Relaxed surfaces of MnCoGe (Ima2)

Miller indices refer to the conventional cell with roughly a = 6.8 Å, b = 10.8 Å, c = 6.3 Å. A slab's termination, or an adsorbate's site, needn't be the most stable one. Unless it was free, the lattice is the bulk crystal's, which may come from another functional.

A (101) slab (12 Co, 12 Ge and 12 Mn atoms, net moment 51.8 μB), relaxed in RPBE with the first 18 atoms held:
36
Lattice="7.1925 0 0 -1.0215 7.1195 0 0 0 22.5685" pbc="T T F"
Ge 3.411 4.422 9.486
Co 5.209 6.009 9.51
Mn 0.897 0.9 9.927
Co 3.618 2.09 9.904
Co 1.307 3.592 10.25
Mn 5.8 3.502 10.438
Ge 5.596 0.934 10.639
Mn 2.491 6.532 10.572
Ge 0.059 5.591 10.737
Ge 2.211 2.063 11.832
Co 3.527 4.069 11.856
Co -0.127 1.937 12.25
Mn 5.252 6.195 12.273
Co 0.666 6.983 12.596
Mn 0.961 4.298 12.783
Mn 4.43 1.453 12.918
Ge 5.64 3.732 12.984
Ge 2.823 6.032 13.083
Ge 5.343 5.889 6.938
Co 0.527 0.549 7.527
Mn 2.486 2.954 7.678
Co 3.128 5.723 7.66
Co 5.049 3.766 7.973
Ge 2.811 0.454 8.098
Mn 5.293 1.002 8.113
Ge 0.003 2.789 8.163
Mn 0.392 5.333 8.249
Co 1.96 2.246 14.211
Ge 0.278 0.553 14.425
Co -0.726 5.331 14.495
Mn 3.795 4.29 14.726
Co 4.227 7.02 14.706
Mn 6.4 2.699 15.082
Mn 1.59 6.784 15.102
Ge 1.248 4.272 15.421
Ge 4.011 1.824 15.499

A (101) slab (12 Co, 12 Ge and 12 Mn atoms, net moment 52 μB), relaxed in RPBE with the first 18 atoms held:
36
Lattice="7.1925 0 0 -1.0215 7.1195 0 0 0 22.5685" pbc="T T F"
Ge 5.343 5.889 5.688
Co 0.527 0.549 6.277
Mn 2.486 2.954 6.428
Co 3.128 5.723 6.41
Co 5.049 3.766 6.723
Ge 2.811 0.454 6.848
Mn 5.293 1.002 6.863
Ge 0.003 2.789 6.913
Mn 0.392 5.333 6.999
Ge 3.411 4.422 8.236
Co 5.209 6.009 8.26
Mn 0.897 0.9 8.677
Co 3.618 2.09 8.654
Co 1.307 3.592 9
Mn 5.8 3.502 9.188
Mn 2.491 6.532 9.322
Ge 5.596 0.934 9.389
Ge 0.059 5.591 9.487
Ge 2.115 2.055 10.577
Co 3.486 4.034 10.62
Mn 5.393 6.306 11.118
Co -0.204 1.789 11.258
Co 0.713 6.987 11.41
Mn 4.345 1.503 11.567
Mn 0.958 4.295 11.559
Ge 5.601 3.788 11.68
Ge 2.913 6.041 11.75
Co 2.022 2.277 12.975
Co 5.377 0.038 13.32
Co -0.663 5.316 13.269
Ge 0.46 0.522 13.414
Mn 3.857 4.391 13.505
Mn 6.491 2.715 13.738
Mn 1.778 6.785 13.834
Ge 4.111 1.898 14.177
Ge 1.324 4.299 14.177

A (101) slab with C added as an adsorbate (1 C, 12 Co, 12 Ge and 12 Mn atoms, net moment 49.2 μB), relaxed in RPBE with the first 18 atoms held:
37
Lattice="7.1925 0 0 -1.0215 7.1195 0 0 0 22.5685" pbc="T T F"
Ge 4.011 1.824 5.819
Ge 1.248 4.272 5.897
Mn 6.4 2.699 6.236
Mn 1.59 6.784 6.216
Mn 3.795 4.29 6.592
Co 4.227 7.02 6.612
Co -0.726 5.331 6.823
Ge 0.278 0.553 6.894
Co 1.96 2.246 7.107
Ge 2.823 6.032 8.236
Ge 5.64 3.732 8.334
Mn 4.43 1.453 8.4
Mn 0.961 4.298 8.535
Co 0.666 6.983 8.723
Mn 5.252 6.195 9.045
Co -0.127 1.937 9.068
Ge 2.211 2.063 9.487
Co 3.527 4.069 9.463
Ge 0.091 5.668 10.596
Ge 5.622 0.957 10.693
Mn 5.93 3.522 10.915
Mn 2.454 6.699 10.871
Co 1.351 3.647 11.162
Mn 0.938 1.007 11.482
Co 3.622 2.123 11.527
Ge 3.602 4.556 11.634
Co 5.357 6.147 11.959
Mn 0.403 5.377 13.123
Mn 5.317 0.997 13.218
Ge -0.075 2.844 13.258
Co 4.951 3.746 13.361
Co 3.1 5.738 13.501
Ge 2.775 0.485 13.598
C 3.91 2.212 13.572
Mn 2.317 3.229 13.551
Co 0.494 0.595 13.847
Ge 5.277 5.917 14.407

A (101) slab with O added as an adsorbate (12 Co, 12 Ge, 12 Mn and 1 O atoms, net moment 50 μB), relaxed in RPBE with the first 18 atoms held:
37
Lattice="7.1925 0 0 -1.0215 7.1195 0 0 0 22.5685" pbc="T T F"
Ge 4.011 1.824 5.819
Ge 1.248 4.272 5.897
Mn 6.4 2.699 6.236
Mn 1.59 6.784 6.216
Mn 3.795 4.29 6.592
Co 4.227 7.02 6.612
Co -0.726 5.331 6.823
Ge 0.278 0.553 6.894
Co 1.96 2.246 7.107
Ge 2.823 6.032 8.236
Ge 5.64 3.732 8.334
Mn 4.43 1.453 8.4
Mn 0.961 4.298 8.535
Co 0.666 6.983 8.723
Mn 5.252 6.195 9.045
Co -0.127 1.937 9.068
Ge 2.211 2.063 9.487
Co 3.527 4.069 9.463
Ge 0.087 5.626 10.633
Ge 5.607 0.949 10.678
Mn 2.495 6.59 10.817
Mn 5.882 3.5 10.92
Co 1.328 3.612 11.141
Mn 0.936 0.941 11.402
Co 3.597 2.074 11.455
Ge 3.576 4.459 11.701
Co 5.304 6.143 11.947
Ge -0.023 2.759 13.102
Mn 5.282 1.052 13.219
Mn 0.44 5.343 13.246
Ge 2.824 0.568 13.27
Co 5.085 3.811 13.356
Mn 2.456 3.139 13.635
Co 3.096 5.705 13.588
Co 0.535 0.584 13.804
Ge 5.282 5.974 14.412
O 1.797 4.715 14.49

A (101) slab (12 Co, 12 Ge and 12 Mn atoms, net moment 51.3 μB), relaxed in RPBE with the first 18 atoms held:
36
Lattice="7.1925 0 0 -1.0215 7.1195 0 0 0 22.5685" pbc="T T F"
Ge 4.011 1.824 5.819
Ge 1.248 4.272 5.897
Mn 6.4 2.699 6.236
Mn 1.59 6.784 6.216
Mn 3.795 4.29 6.592
Co 4.227 7.02 6.612
Co -0.726 5.331 6.823
Ge 0.278 0.553 6.894
Co 1.96 2.246 7.107
Ge 2.823 6.032 8.236
Ge 5.64 3.732 8.334
Mn 4.43 1.453 8.4
Mn 0.961 4.298 8.535
Co 0.666 6.983 8.723
Mn 5.252 6.195 9.045
Co -0.127 1.937 9.068
Ge 2.211 2.063 9.487
Co 3.527 4.069 9.463
Ge 0.082 5.656 10.595
Ge 5.609 0.943 10.676
Mn 2.497 6.568 10.851
Mn 5.977 3.468 10.981
Co 1.387 3.677 11.204
Co 3.613 2.062 11.447
Mn 0.928 1.01 11.45
Ge 3.683 4.451 11.663
Co 5.353 6.184 11.96
Mn 0.373 5.401 13.121
Mn 5.304 1.083 13.229
Ge 2.816 0.508 13.304
Ge 0.044 2.851 13.311
Co 5.093 3.833 13.384
Co 3.091 5.695 13.469
Mn 2.552 3.055 13.568
Co 0.53 0.595 13.86
Ge 5.247 5.981 14.421
